Relaxed structures: Pnma CaZrO3(010) on F-43m GaP(110)

2 cells of CaZrO3(010) on 3 of GaP(110), with [001] along [001]; the film is strained by +0.0% and −2.5% in the plane and +0.9% along its normal. The learned potential PET-MAD placed the film on the substrate, for up to three pairs of terminations. DFT then relaxed up to 6 Å on each side of the interface, with the rest of the substrate held and the rest of the film rigid, and the same atoms of each slab alone.

The strained slab of Pnma CaZrO3(010) alone (20 Ca, 60 O and 20 Zr atoms), relaxed in r2SCAN+rVV10:
100
Lattice="0 5.4344 0 -11.5282 0 0 0 0 32" pbc="T T F"
O -8.795 0.517 6.748
O -3.031 0.517 6.748
O -5.913 1.216 6.747
O -0.149 1.216 6.747
Zr -9.885 2.096 7.223
Zr -4.121 2.096 7.223
Zr -7.002 5.071 7.223
Zr -1.238 5.071 7.223
O -8.296 3.368 7.603
O -2.532 3.368 7.603
O -11.178 3.798 7.603
O -5.414 3.798 7.603
Ca -6.729 2.389 9.04
Ca -0.965 2.389 9.04
Ca -9.611 4.779 9.039
Ca -3.847 4.779 9.039
O -7.247 0.126 9.15
O -1.483 0.126 9.15
O -10.13 1.607 9.149
O -4.366 1.607 9.149
O -8.175 3.287 10.676
O -2.411 3.287 10.676
O -11.057 3.881 10.671
O -5.292 3.881 10.671
Zr -9.913 2.225 11.174
Zr -4.149 2.225 11.174
Zr -7.028 4.943 11.176
Zr -1.264 4.943 11.176
O -8.734 0.581 11.667
O -2.969 0.581 11.667
O -5.853 1.155 11.666
O -0.089 1.155 11.666
Ca -7.346 2.141 13.173
Ca -1.582 2.141 13.173
O -9.666 2.807 13.174
O -3.902 2.807 13.174
O -6.772 4.362 13.175
O -1.008 4.362 13.175
Ca -10.222 5.027 13.174
Ca -4.457 5.027 13.174
O -8.764 0.561 14.723
O -3 0.561 14.723
O -5.881 1.183 14.728
O -0.117 1.183 14.728
Zr -9.904 2.232 15.192
Zr -4.14 2.232 15.192
Zr -7.024 4.949 15.191
Zr -1.26 4.949 15.191
O -8.165 3.28 15.657
O -2.401 3.28 15.657
O -11.047 3.903 15.661
O -5.283 3.903 15.661
O -7.275 0.101 17.209
O -1.511 0.101 17.209
O -10.142 1.659 17.209
O -4.377 1.659 17.209
Ca -6.699 2.322 17.208
Ca -0.935 2.322 17.208
Ca -9.589 4.871 17.21
Ca -3.825 4.871 17.21
O -8.164 3.279 18.763
O -2.4 3.279 18.763
O -11.046 3.902 18.759
O -5.282 3.902 18.759
Zr -9.905 2.232 19.227
Zr -4.141 2.232 19.227
Zr -7.022 4.948 19.227
Zr -1.258 4.948 19.227
O -8.762 0.562 19.697
O -2.998 0.562 19.697
O -5.88 1.183 19.694
O -0.116 1.183 19.694
Ca -7.353 2.157 21.226
Ca -1.589 2.157 21.226
O -9.659 2.808 21.227
O -3.895 2.808 21.227
O -6.777 4.374 21.227
O -1.013 4.374 21.227
Ca -10.236 5.024 21.229
Ca -4.472 5.024 21.229
O -8.842 0.503 22.855
O -3.078 0.503 22.855
O -5.961 1.245 22.857
O -0.197 1.245 22.857
Zr -9.898 2.251 23.28
Zr -4.134 2.251 23.28
Zr -7.017 4.931 23.28
Zr -1.253 4.931 23.28
O -8.13 3.226 23.704
O -2.366 3.226 23.704
O -11.014 3.956 23.709
O -5.25 3.956 23.709
Ca -6.656 2.125 25.081
Ca -0.892 2.125 25.081
Ca -9.537 5.056 25.086
Ca -3.773 5.056 25.086
O -7.313 0.019 25.239
O -1.549 0.019 25.239
O -10.198 1.727 25.238
O -4.434 1.727 25.238

The interface (20 Ca, 30 Ga, 60 O, 30 P and 20 Zr atoms), relaxed in r2SCAN+rVV10:
160
Lattice="0 5.4344 0 -11.5282 0 0 0 0 51.84" pbc="T T F"
P -7.692 1.202 6.71
P -3.849 1.202 6.71
P -0.006 1.202 6.71
Ga -9.613 2.338 7.31
Ga -5.77 2.338 7.31
Ga -1.927 2.338 7.31
Ga -7.686 0.001 8.759
Ga -3.843 0.001 8.759
Ga -0.001 0.001 8.759
P -9.609 4.078 8.845
P -5.766 4.078 8.845
P -1.923 4.078 8.845
P -7.686 1.336 10.736
P -3.843 1.336 10.736
P -0.001 1.336 10.736
Ga -9.606 2.704 10.774
Ga -5.763 2.704 10.774
Ga -1.92 2.704 10.774
Ga -7.685 0 12.672
Ga -3.843 0 12.672
Ga 0 0 12.672
P -9.607 4.076 12.672
P -5.764 4.076 12.672
P -1.921 4.076 12.672
P -7.685 1.359 14.594
P -3.843 1.359 14.594
P 0 1.359 14.594
Ga -9.607 2.717 14.594
Ga -5.764 2.717 14.594
Ga -1.921 2.717 14.594
Ga -7.685 0 16.515
Ga -3.843 0 16.515
Ga 0 0 16.515
P -9.607 4.076 16.515
P -5.764 4.076 16.515
P -1.921 4.076 16.515
P -7.685 1.359 18.436
P -3.843 1.359 18.436
P 0 1.359 18.436
Ga -9.607 2.717 18.436
Ga -5.764 2.717 18.436
Ga -1.921 2.717 18.436
P -9.613 4.077 20.34
Ga -7.676 5.414 20.329
Ga -0.028 5.406 20.309
Ga -3.848 0.039 20.431
P -5.749 4.067 20.368
P -1.954 4.064 20.374
P -7.683 1.388 22.232
P -0.042 1.413 22.182
Ga -9.617 2.71 22.257
Ga -5.727 2.72 22.311
Ga -1.999 2.743 22.343
P -3.856 1.32 22.462
Ga -0.027 5.121 23.655
Ga -7.698 5.112 23.77
P -5.804 3.928 24.3
P -9.649 3.964 24.25
P -1.906 3.995 24.334
Ga -3.867 5.298 24.462
O -3.901 0.309 26.292
O -0.944 1.676 26.746
Ca -9.022 2.344 26.723
Ca -3.107 2.39 26.688
O -9.617 0.238 26.77
O -6.87 1.736 26.759
Ca -0.265 5.024 26.808
Ca -6.125 5.123 26.868
O -4.718 3.444 28.044
O -1.859 4.016 28.102
O -10.482 3.383 28.206
O -7.584 4.056 28.252
Zr -0.671 2.305 28.617
Zr -6.471 2.356 28.608
Zr -3.545 5.034 28.671
Zr -9.323 5.094 28.665
O -5.317 0.648 29.023
O -2.53 1.341 29.049
O -11.13 0.635 29.177
O -8.206 1.319 29.219
O -3.333 4.487 30.624
Ca -3.908 2.234 30.689
Ca -9.681 2.267 30.708
O -6.161 2.927 30.684
O -0.492 2.915 30.693
O -9.099 4.462 30.714
Ca -6.799 5.147 30.663
Ca -0.987 5.127 30.726
O -11.077 0.667 32.223
O -5.313 0.667 32.223
O -8.194 1.29 32.228
O -2.43 1.29 32.228
Zr -6.453 2.339 32.692
Zr -0.689 2.339 32.692
Zr -9.337 5.056 32.691
Zr -3.573 5.056 32.691
O -10.478 3.386 33.157
O -4.714 3.386 33.157
O -7.596 4.009 33.161
O -1.832 4.009 33.161
O -9.588 0.207 34.709
O -3.824 0.207 34.709
O -6.69 1.765 34.709
O -0.926 1.765 34.709
Ca -9.012 2.428 34.708
Ca -3.248 2.428 34.708
Ca -6.138 4.978 34.71
Ca -0.374 4.978 34.71
O -10.476 3.386 36.263
O -4.712 3.386 36.263
O -7.595 4.008 36.259
O -1.831 4.008 36.259
Zr -6.454 2.338 36.727
Zr -0.69 2.338 36.727
Zr -9.335 5.054 36.727
Zr -3.571 5.054 36.727
O -11.074 0.668 37.197
O -5.31 0.668 37.197
O -8.193 1.289 37.194
O -2.429 1.289 37.194
Ca -9.658 2.247 38.744
Ca -3.894 2.247 38.744
O -6.214 2.913 38.745
O -0.45 2.913 38.745
O -9.085 4.469 38.745
O -3.321 4.469 38.745
Ca -6.77 5.134 38.745
Ca -1.006 5.134 38.745
O -11.077 0.667 40.294
O -5.313 0.667 40.294
O -8.194 1.29 40.299
O -2.43 1.29 40.299
Zr -6.465 2.338 40.753
Zr -0.701 2.338 40.753
Zr -9.345 5.051 40.751
Zr -3.581 5.051 40.751
O -10.491 3.392 41.246
O -4.727 3.392 41.246
O -7.608 3.999 41.249
O -1.844 3.999 41.249
O -9.57 0.23 42.774
O -3.806 0.23 42.774
O -6.686 1.724 42.774
O -0.922 1.724 42.774
Ca -9.041 2.488 42.871
Ca -3.277 2.488 42.871
Ca -6.159 4.902 42.874
Ca -0.395 4.902 42.874
O -10.604 3.468 44.323
O -4.84 3.468 44.323
O -7.722 3.916 44.323
O -1.958 3.916 44.323
Zr -6.435 2.209 44.701
Zr -0.671 2.209 44.701
Zr -9.316 5.178 44.702
Zr -3.552 5.178 44.702
O -11.118 0.618 45.16
O -5.354 0.618 45.16
O -8.236 1.333 45.163
O -2.471 1.333 45.163

The strained slab of Pnma CaZrO3(010) alone (20 Ca, 60 O and 20 Zr atoms), relaxed in r2SCAN+rVV10:
100
Lattice="0 5.4344 0 -11.5282 0 0 0 0 32" pbc="T T F"
O -9.656 0.151 6.762
O -3.892 0.153 6.762
O -6.776 1.845 6.762
O -1.01 1.844 6.762
Ca -8.994 2.254 6.914
Ca -3.228 2.255 6.915
Ca -6.111 5.176 6.913
Ca -0.347 5.176 6.914
O -10.47 3.35 8.287
O -4.706 3.35 8.286
O -7.587 4.082 8.288
O -1.824 4.08 8.286
Zr -6.475 2.374 8.717
Zr -0.711 2.374 8.717
Zr -9.357 5.057 8.717
Zr -3.593 5.057 8.717
O -11.182 0.629 9.147
O -5.417 0.629 9.147
O -8.3 1.368 9.148
O -2.535 1.367 9.148
Ca -9.698 2.277 10.771
Ca -3.935 2.277 10.771
O -6.244 2.933 10.763
O -0.48 2.934 10.763
O -9.125 4.497 10.763
O -3.361 4.497 10.763
Ca -6.817 5.154 10.768
Ca -1.053 5.154 10.769
O -11.109 0.685 12.302
O -5.345 0.685 12.302
O -8.226 1.308 12.307
O -2.462 1.308 12.307
Zr -6.485 2.357 12.771
Zr -0.721 2.357 12.771
Zr -9.369 5.074 12.77
Zr -3.605 5.074 12.77
O -10.51 3.404 13.235
O -4.746 3.404 13.235
O -7.628 4.027 13.24
O -1.864 4.027 13.24
O -9.62 0.225 14.788
O -3.856 0.225 14.788
O -6.722 1.783 14.788
O -0.958 1.783 14.788
Ca -9.044 2.446 14.787
Ca -3.28 2.446 14.787
Ca -6.17 4.996 14.788
Ca -0.406 4.996 14.788
O -10.509 3.403 16.341
O -4.745 3.403 16.341
O -7.627 4.026 16.337
O -1.863 4.026 16.337
Zr -6.486 2.356 16.805
Zr -0.722 2.356 16.805
Zr -9.367 5.072 16.806
Zr -3.603 5.072 16.806
O -11.107 0.686 17.276
O -5.343 0.686 17.276
O -8.225 1.307 17.272
O -2.461 1.307 17.272
Ca -9.691 2.265 18.822
Ca -3.927 2.265 18.822
O -6.247 2.931 18.823
O -0.482 2.931 18.823
O -9.117 4.486 18.824
O -3.353 4.486 18.824
Ca -6.802 5.151 18.824
Ca -1.038 5.151 18.824
O -11.109 0.685 20.373
O -5.345 0.685 20.373
O -8.226 1.308 20.378
O -2.462 1.308 20.378
Zr -6.497 2.356 20.831
Zr -0.733 2.356 20.831
Zr -9.378 5.068 20.829
Zr -3.614 5.068 20.829
O -10.523 3.41 21.325
O -4.759 3.41 21.325
O -7.64 4.016 21.328
O -1.876 4.016 21.328
O -9.603 0.248 22.853
O -3.839 0.248 22.853
O -6.719 1.742 22.853
O -0.954 1.742 22.853
Ca -9.074 2.506 22.95
Ca -3.31 2.506 22.95
Ca -6.192 4.919 22.953
Ca -0.428 4.919 22.953
O -10.636 3.486 24.402
O -4.872 3.486 24.402
O -7.755 3.933 24.402
O -1.99 3.933 24.402
Zr -6.467 2.226 24.78
Zr -0.703 2.226 24.78
Zr -9.348 5.196 24.78
Zr -3.584 5.196 24.78
O -11.15 0.636 25.238
O -5.386 0.636 25.238
O -8.268 1.35 25.241
O -2.504 1.35 25.241
